Ti3Ru3CoIr2Al3 (Imm2)

This crystal was modelled from TiRuCoAl (F-43m; itself a constructed crystal) by replacing 66.7% of the Co by Ir in an ordered pattern.

The geometry is from r2SCAN (our DFT code, 500 eV cutoff) under symmetry constraints. Single-point runs followed with the hybrid HSE06 (VASP). Values from PBEsol (our DFT code) and the machine-learned potential MACE-MPA-0 follow a separate relaxation.

Computing times, on virtual CPUs of a shared AMD EPYC server
Method | k-points | One run
r2SCAN (our DFT code) | 7×7×7 | 2.2 min on 1 CPU
PBEsol (our DFT code) | 7×7×7 | 67 s on 1 CPU
r2SCAN+rVV10 (VASP) | 7×7×7 | not given
HSE06 (VASP) | 4×4×4 | not given
MACE-MPA-0 | n/a | under 1 s on 1 CPU
One run is the wall time to compute the 12-atom cell from scratch, at fixed geometry with those k-points, plus any analysis of its bands, orbitals and charges, which differs between methods.

The properties listed below are for a state with no moment on Co. Spin-orbit coupling is left out of the properties listed below, though the crystal holds Ir. The density of states is a broadened average over interpolated bands, and can be 20% or more from the value at the Fermi level itself.

The crystal is orthorhombic, Imm2 (No. 44), with a = 4.254 Å, b = 12.757 Å, c = 6.019 Å. Its sites are Al 2a (0, 0, 0.496), 4d (0, 0.3350, 0.502); Ti 2a (0, 0, 0.007), 4d (0, 0.3362, 0.996); Co 2b (1/2, 0, 0.250); Ir 4d (0, 0.1666, 0.750); Ru 2b (0, 1/2, 0.252), 4d (0, 0.1659, 0.249).

Property | Method and value
Band gap (eV) | r2SCAN gives 0.07, HSE06 gives 0.65, PBEsol gives 0.00
Formation energy (eV/atom) | r2SCAN gives −0.975, PBEsol gives −0.885, MACE-MPA-0 gives −0.864
Volume per atom (Å³) | r2SCAN gives 13.61, PBEsol gives 13.45, MACE-MPA-0 gives 13.97
Bulk modulus (GPa) | PBEsol gives 236, MACE-MPA-0 gives 240
Density of states within 0.4 eV of E_F (states/eV per atom) | PBEsol gives 0.17
Shear modulus (GPa) | PBEsol gives 136, MACE-MPA-0 gives 116

At 0 K, r2SCAN finds no imaginary vibration at the zone centre. Its r2SCAN energy of mixing from TiRuCoAl and TiRuIrAl in the F-43m structure is +6 meV/atom.